Relaxed surfaces of PrMnO4 (I41/amd)

Miller indices refer to the conventional cell with roughly a = 7.4 Å, c = 6.5 Å. A slab's termination, or an adsorbate's site, needn't be the most stable one. Unless it was free, the lattice is the bulk crystal's, which may come from another functional.

A (110) slab (4 Mn, 16 O and 4 Pr atoms), relaxed in r2SCAN:
24
Lattice="6.1249 0 0 -2.7613 5.4672 0 0 0 25.225" pbc="T T F"
O -0.3 3.534 7.755
O 2.283 4.667 7.755
Mn 0.991 4.1 8.635
Pr -0.69 1.367 8.81
O 3.475 0.066 9.575
O 1.269 2.667 9.575
O 0.455 0.038 10.403
O 4.289 2.695 10.403
Pr 2.372 1.367 11.28
Mn -2.071 4.1 11.319
O 2.718 3.666 12.237
O -0.735 4.534 12.237
O 4.098 0.932 12.988
O 0.646 1.801 12.988
Mn -0.69 1.367 13.905
Pr 0.991 4.1 13.945
O -0.926 2.771 14.822
O 2.909 5.43 14.822
O 2.095 2.8 15.65
O -0.112 5.401 15.65
Pr -2.071 4.1 16.415
Mn 2.372 1.367 16.589
O 1.081 0.8 17.47
O 3.663 1.933 17.47

A (110) slab with OH added as an adsorbate (1 H, 4 Mn, 17 O and 4 Pr atoms, net moment 1 μB), relaxed in r2SCAN with the first 12 atoms held:
26
Lattice="6.1249 0 0 -2.7613 5.4672 0 0 0 25.225" pbc="T T F"
O -0.3 3.534 6.505
O 2.283 4.667 6.505
Mn 0.991 4.1 7.385
Pr -0.69 1.367 7.56
O 3.475 0.066 8.325
O 1.269 2.667 8.325
O 0.455 0.038 9.153
O 4.289 2.695 9.153
Pr 2.372 1.367 10.03
Mn -2.071 4.1 10.069
O 2.718 3.666 10.987
O -0.735 4.534 10.987
O 4.111 0.916 11.709
O 0.675 1.801 11.764
Mn 5.432 1.365 12.658
Pr 0.992 4.104 12.666
O -0.952 2.796 13.53
O 2.873 5.463 13.607
O 2.536 0.045 14.272
O 2.084 2.793 14.445
Mn 2.319 1.359 15.284
Pr -1.984 4.024 15.312
O 3.647 1.666 16.142
O 1.025 0.958 16.157
O -0.325 3.685 16.698
H -0.076 2.879 17.157

A (110) slab (4 Mn, 16 O and 4 Pr atoms), relaxed in HSE06+D4 with the first 12 atoms held:
24
Lattice="6.1249 0 0 -2.7613 5.4672 0 0 0 25.225" pbc="T T F"
O -0.3 3.534 6.505
O 2.283 4.667 6.505
Mn 0.991 4.1 7.385
Pr -0.69 1.367 7.56
O 3.475 0.066 8.325
O 1.269 2.667 8.325
O 0.455 0.038 9.153
O 4.289 2.695 9.153
Pr 2.372 1.367 10.03
Mn -2.071 4.1 10.069
O 2.718 3.666 10.987
O -0.735 4.534 10.987
O 4.107 0.935 11.711
O 0.638 1.799 11.711
Mn -0.69 1.367 12.616
Pr 0.991 4.1 12.66
O -0.919 2.763 13.524
O 2.902 5.438 13.524
O 2.103 2.795 14.332
O -0.12 5.405 14.332
Pr -2.071 4.1 15.086
Mn 2.372 1.367 15.264
O 1.089 0.805 16.134
O 3.655 1.928 16.134

A (110) slab with OH added as an adsorbate (1 H, 4 Mn, 17 O and 4 Pr atoms, net moment 1 μB), relaxed in HSE06+D4 with the first 12 atoms held:
26
Lattice="6.1249 0 0 -2.7613 5.4672 0 0 0 25.225" pbc="T T F"
O -0.3 3.534 6.505
O 2.283 4.667 6.505
Mn 0.991 4.1 7.385
Pr -0.69 1.367 7.56
O 3.475 0.066 8.325
O 1.269 2.667 8.325
O 0.455 0.038 9.153
O 4.289 2.695 9.153
Pr 2.372 1.367 10.03
Mn -2.071 4.1 10.069
O 2.718 3.666 10.987
O -0.735 4.534 10.987
O 4.119 0.919 11.68
O 0.667 1.799 11.733
Mn 5.435 1.36 12.617
Pr 0.992 4.104 12.628
O -0.934 2.78 13.488
O 5.628 0.001 13.557
O 2.524 0.053 14.205
O 2.095 2.787 14.375
Mn 2.303 1.359 15.205
Pr -1.977 4.011 15.229
O 1.011 0.984 16.052
O 3.608 1.646 16.067
O -0.414 3.718 16.691
H -0.112 2.978 17.214
